Relaxed point defects in Al3BN4 (Cm)

Each is one defect in a periodic cell, named by the atoms that it adds and removes. Nearby atoms may have rearranged, and its site needn't be the most stable one. Unless it was free, the lattice is the bulk crystal's, which may come from another functional.

Al in place of one N atom (Al37B12N47, charge -1, atomic moments summing to 0.4 μB), loosely relaxed in r2SCAN:
96
Lattice="4.7979 0 -9.1598 2.399 8.9784 -4.5799 10.8348 0 0.0013" pbc="T T T"
N 15.143 7.071 -12.385
N 6.875 5.93 -11.961
N 12.295 7.554 -11.903
N 6.774 8.956 -11.947
Al 11.357 6.033 -11.493
Al 16.725 7.402 -11.519
Al 13.829 4.461 -11.117
Al 8.444 5.979 -11.072
Al 13.958 7.376 -11.053
N 13.862 2.973 -10.012
N 8.484 4.447 -9.983
N 13.872 5.825 -9.861
N 8.515 7.467 -9.935
N 5.773 1.465 -9.724
N 11.161 3.021 -9.714
N 5.794 4.438 -9.682
N 11.244 5.993 -9.606
N 5.919 7.385 -9.636
Al 4.982 8.951 -9.366
Al 10.198 1.53 -9.189
Al 15.595 2.961 -9.216
Al 10.205 4.506 -9.176
Al 4.841 5.951 -9.172
Al 10.251 7.53 -9.165
Al 15.618 0.012 -9.135
B 12.627 0.404 -9.148
B 7.197 1.47 -8.974
B 12.621 2.97 -8.948
B 7.242 4.444 -8.934
B 12.671 5.71 -8.788
B 7.263 7.345 -8.828
Al 13.47 8.145 -8.772
N 12.711 1.549 -8.156
N 7.257 0.011 -7.959
N 7.295 2.951 -8.015
N 12.698 4.299 -7.991
N 7.362 5.811 -7.992
N 7.26 8.464 -7.734
N 12.858 6.838 -7.598
N 4.221 8.868 -7.568
N 9.849 1.526 -7.435
N 4.385 2.941 -7.441
N 9.858 4.491 -7.41
N 4.57 5.883 -7.388
N 9.926 7.476 -7.394
Al 8.878 0.068 -6.973
Al 14.2 1.459 -6.994
Al 8.912 3.005 -6.985
Al 14.329 4.459 -6.999
Al 8.954 5.99 -6.968
Al 8.874 8.906 -6.998
Al 3.632 7.248 -6.737
Al 6.001 3.065 -6.617
Al 5.938 8.884 -6.55
Al 5.982 0.018 -6.455
Al 11.434 4.473 -6.521
Al 6.141 5.998 -6.514
Al 11.457 7.404 -6.447
Al 11.272 1.367 -6.215
N 5.971 1.636 -5.394
N 11.46 3.057 -5.354
N 6.061 4.516 -5.385
N 11.46 5.942 -5.309
N 6.018 7.485 -5.307
N 8.513 0.179 -5.168
N 3.47 1.622 -5.053
N 8.744 3.089 -5.121
N 3.391 4.526 -5.109
N 8.777 6.03 -5.095
N 3.386 7.475 -4.966
B 9.937 0.662 -4.553
Al 7.67 1.656 -4.614
B 4.801 2.011 -4.556
Al 13.175 3.038 -4.61
Al 7.79 4.562 -4.603
Al 13.197 5.968 -4.566
Al 7.872 7.539 -4.542
B 4.825 4.602 -4.373
B 10.192 3.146 -4.308
B 4.821 7.493 -4.261
B 10.265 5.919 -4.236
N 10.166 1.822 -3.42
N 4.883 3.091 -3.441
N 10.289 4.471 -3.408
N 4.931 6.002 -3.351
N 7.324 1.498 -2.843
N 1.995 2.958 -2.842
N 7.435 4.523 -2.829
Al 11.825 1.494 -2.472
Al 6.484 3.041 -2.401
Al 11.917 4.476 -2.393
Al 8.962 1.539 -2.022
Al 3.583 2.975 -1.969
N 3.645 1.444 -0.875
N 9.091 0.047 -0.847
N 6.452 0.064 -0.523

Al in place of one N atom (Al37B12N47, charge -3, atomic moments summing to 0.4 μB), loosely relaxed in r2SCAN:
96
Lattice="4.7979 0 -9.1598 2.399 8.9784 -4.5799 10.8348 0 0.0013" pbc="T T T"
B 15 8.863 -13.461
N 15.096 7.505 -12.571
N 6.79 5.94 -12.014
N 12.191 7.353 -12.038
N 6.869 8.965 -11.957
Al 11.275 8.884 -11.669
Al 11.31 5.838 -11.541
Al 16.735 7.465 -11.546
Al 13.943 4.243 -11.21
Al 8.362 5.852 -11.105
Al 13.806 7.397 -11.126
Al 8.484 8.952 -11
N 13.899 5.837 -10.022
N 8.39 7.344 -9.97
N 8.443 4.391 -9.941
N 10.794 8.83 -9.941
N 13.803 2.919 -9.817
N 5.828 1.501 -9.667
N 5.776 4.431 -9.712
N 11.204 5.879 -9.674
N 5.791 7.412 -9.671
N 11.181 2.95 -9.647
Al 15.603 2.958 -9.207
Al 10.188 4.418 -9.177
Al 15.615 5.925 -9.218
Al 10.102 7.329 -9.235
Al 10.264 1.449 -9.123
Al 12.584 8.69 -9.118
B 7.221 1.511 -8.95
B 7.216 4.407 -8.933
B 12.658 5.812 -8.919
B 7.204 7.31 -8.862
B 12.623 2.962 -8.837
N 7.273 0.01 -8.077
N 7.334 2.906 -7.979
N 12.712 4.419 -7.96
N 7.279 5.772 -7.996
N 12.755 7.146 -7.998
N 12.666 1.535 -7.874
N 7.316 8.409 -7.766
N 4.508 8.947 -7.484
N 4.46 2.974 -7.411
N 9.85 4.449 -7.406
N 4.433 5.961 -7.431
N 9.905 7.412 -7.449
N 9.877 1.41 -7.332
Al 14.343 7.485 -7.054
Al 14.319 1.477 -6.976
Al 14.345 4.462 -6.981
Al 8.904 5.949 -7.015
Al 8.895 8.842 -6.962
Al 8.954 2.938 -6.945
Al 11.496 7.536 -6.588
Al 6.057 8.915 -6.564
Al 6.069 3.001 -6.547
Al 11.448 4.522 -6.53
Al 6.009 5.977 -6.54
Al 11.481 1.397 -6.329
N 11.496 3.08 -5.358
N 6.067 4.509 -5.384
N 11.529 6.065 -5.446
N 6.12 1.562 -5.347
N 5.974 7.486 -5.348
N 11.404 8.918 -5.259
N 8.757 6.028 -5.172
N 3.551 1.602 -5.083
N 8.821 3.058 -5.1
N 3.403 4.513 -5.101
N 3.391 7.551 -5.132
N 8.793 8.92 -5.055
Al 2.572 0.052 -4.667
Al 13.234 3.013 -4.606
Al 7.811 4.507 -4.614
Al 13.25 6.014 -4.612
Al 7.757 7.454 -4.631
B 4.913 1.912 -4.538
B 4.761 7.845 -4.548
Al 8.083 1.435 -4.444
B 10.263 6.123 -4.39
B 10.223 3.426 -4.292
B 4.822 4.538 -4.307
N 10.314 4.861 -3.558
N 4.936 2.931 -3.417
B 10.173 1.189 -3.317
N 4.881 5.608 -3.216
N 10.197 2.699 -2.975
N 7.337 1.409 -2.761
N 2.08 2.95 -2.849
N 7.499 4.385 -2.842
Al 11.852 4.395 -2.474
Al 11.909 1.445 -2.415
Al 6.518 2.942 -2.379
Al 3.641 2.934 -1.966
Al 8.921 1.429 -1.799
N 3.725 1.444 -0.823
Al 10.791 0.046 -0.028

B in place of one N atom (Al36B13N47, charge -2), loosely relaxed in r2SCAN:
96
Lattice="4.7979 0 -9.1598 2.399 8.9784 -4.5799 10.8348 0 0.0013" pbc="T T T"
Al 7.513 8.976 -13.554
B 15.046 8.973 -13.545
B 9.57 8.976 -12.613
N 15.079 7.439 -12.534
N 6.805 5.99 -11.987
N 12.239 7.471 -11.968
Al 11.278 5.99 -11.572
Al 16.682 7.47 -11.548
Al 13.804 4.49 -11.091
Al 8.406 6.004 -11.112
Al 13.813 7.481 -11.092
N 8.457 4.506 -9.966
N 13.852 3.006 -9.945
N 13.864 5.986 -9.948
N 8.431 7.457 -9.898
N 5.75 1.57 -9.746
N 11.191 2.998 -9.664
N 5.769 4.502 -9.676
N 11.189 5.99 -9.673
N 5.771 7.463 -9.651
Al 10.197 1.494 -9.161
Al 15.612 3.003 -9.18
Al 10.199 4.495 -9.173
Al 15.616 5.978 -9.172
Al 10.207 7.492 -9.163
B 7.209 1.495 -8.976
B 12.608 2.993 -8.926
B 7.21 4.49 -8.911
B 12.612 6.005 -8.932
B 7.202 7.433 -8.914
B 12.623 8.975 -8.931
N 12.68 1.546 -7.954
N 7.272 3.115 -7.978
N 7.277 5.984 -7.966
N 12.694 7.468 -7.965
N 12.685 4.5 -7.948
N 9.839 1.506 -7.388
N 4.407 2.988 -7.406
N 9.822 4.492 -7.402
N 4.412 5.97 -7.415
N 9.839 7.483 -7.383
N 4.404 8.977 -7.399
N 4.312 0 -7.324
Al 8.852 -0.001 -6.957
Al 14.284 1.51 -6.968
Al 8.877 2.989 -6.992
Al 14.311 4.486 -6.97
Al 8.892 5.99 -6.97
Al 14.306 7.469 -6.993
Al 11.413 1.498 -6.512
Al 6.008 2.974 -6.53
Al 11.405 4.487 -6.512
Al 6.006 5.959 -6.533
Al 11.439 7.5 -6.477
Al 5.997 8.977 -6.496
Al 5.952 0.001 -6.441
N 11.495 0.001 -5.368
N 11.465 2.992 -5.367
N 6.057 4.473 -5.384
N 11.452 5.972 -5.365
N 6.094 7.438 -5.432
N 6.031 1.522 -5.316
N 3.35 7.405 -5.166
N 3.372 1.514 -5.071
N 8.791 2.987 -5.093
N 3.369 4.476 -5.097
N 8.793 5.978 -5.084
N 8.804 8.977 -5.079
N 8.835 -0.001 -5.045
Al 2.419 -0.001 -4.58
Al 7.808 1.485 -4.583
Al 13.217 2.999 -4.591
Al 7.799 4.482 -4.594
Al 13.21 5.974 -4.601
Al 7.798 7.482 -4.582
B 10.213 2.968 -4.353
B 4.809 7.469 -4.387
B 4.801 1.541 -4.332
B 4.81 4.486 -4.332
B 10.209 5.979 -4.347
N 4.869 0.002 -3.357
N 10.295 1.513 -3.385
N 4.878 3 -3.385
N 10.285 4.485 -3.368
N 4.874 5.872 -3.403
N 7.44 1.494 -2.804
N 2.011 3.009 -2.834
N 7.422 4.485 -2.822
Al 6.491 -0.001 -2.385
Al 11.908 1.508 -2.414
Al 6.495 2.987 -2.39
Al 11.911 4.493 -2.389
Al 3.605 3.018 -1.954
Al 9.039 1.478 -1.897
N 3.695 1.54 -0.853
N 9.093 0 -0.754

B in place of one N atom (Al36B13N47, charge -1, atomic moments summing to 0.6 μB), loosely relaxed in r2SCAN:
96
Lattice="4.7979 0 -9.1598 2.399 8.9784 -4.5799 10.8348 0 0.0013" pbc="T T T"
B 15.028 8.971 -13.516
B 9.636 8.976 -12.652
N 15.097 7.476 -12.529
N 6.809 5.988 -11.987
N 12.223 7.481 -11.962
Al 11.272 5.984 -11.57
Al 16.721 7.484 -11.552
Al 11.291 8.977 -11.448
Al 13.805 4.491 -11.091
Al 8.406 5.988 -11.107
Al 13.817 7.483 -11.09
N 8.458 4.497 -9.962
N 13.868 5.988 -9.951
N 13.856 3.004 -9.943
N 8.447 7.451 -9.901
N 5.732 1.545 -9.736
N 11.19 2.989 -9.654
N 5.774 4.501 -9.68
N 11.192 5.986 -9.671
N 5.781 7.476 -9.665
N 11.223 8.977 -9.588
Al 10.189 1.491 -9.159
Al 15.616 3.01 -9.178
Al 10.2 4.49 -9.168
Al 15.625 5.984 -9.177
Al 4.873 -0.001 -9.143
Al 10.212 7.476 -9.141
B 7.183 1.513 -8.987
B 12.613 2.991 -8.927
B 7.208 4.486 -8.92
B 12.616 5.991 -8.937
B 7.205 7.438 -8.911
B 12.627 8.974 -8.909
N 7.266 3.1 -7.986
N 12.685 4.494 -7.952
N 7.276 5.996 -7.968
N 12.691 7.472 -7.959
N 12.698 1.512 -7.948
N 4.431 0.001 -7.373
N 9.823 1.496 -7.383
N 4.411 2.99 -7.407
N 9.818 4.492 -7.398
N 4.411 5.972 -7.417
N 9.83 7.482 -7.373
Al 14.322 1.496 -6.971
Al 8.873 2.994 -6.99
Al 14.31 4.485 -6.975
Al 8.888 5.989 -6.962
Al 14.308 7.467 -6.996
Al 11.417 1.496 -6.51
Al 6.007 2.991 -6.527
Al 11.406 4.487 -6.512
Al 6.003 5.966 -6.535
Al 11.429 7.483 -6.489
Al 5.993 8.977 -6.505
Al 6.011 0.001 -6.398
N 11.482 0 -5.363
N 11.468 2.991 -5.371
N 6.058 4.482 -5.381
N 11.457 5.974 -5.364
N 6.078 7.446 -5.423
N 6.049 1.528 -5.321
N 3.333 7.431 -5.154
N 3.382 1.501 -5.085
N 8.794 2.991 -5.09
N 3.375 4.477 -5.1
N 8.791 5.986 -5.074
N 8.802 8.977 -5.07
Al 2.412 0 -4.581
Al 7.813 1.5 -4.561
Al 13.226 2.993 -4.597
Al 7.801 4.486 -4.588
Al 13.215 5.967 -4.598
Al 7.789 7.484 -4.579
B 10.217 2.98 -4.358
B 4.785 7.454 -4.4
B 4.806 1.535 -4.329
B 4.809 4.49 -4.341
B 10.214 5.978 -4.348
N 4.872 0.003 -3.36
N 10.291 1.512 -3.379
N 4.877 2.986 -3.388
N 10.286 4.492 -3.372
N 4.867 5.885 -3.409
N 2 0 -2.82
N 7.432 1.495 -2.792
N 2.011 3.007 -2.837
N 7.419 4.485 -2.818
Al 6.487 0 -2.378
Al 11.908 1.512 -2.417
Al 6.489 2.989 -2.382
Al 11.91 4.494 -2.395
Al 3.603 3.013 -1.955
Al 9.03 1.494 -1.909
N 9.091 -0.001 -0.764
N 3.678 1.532 -0.843
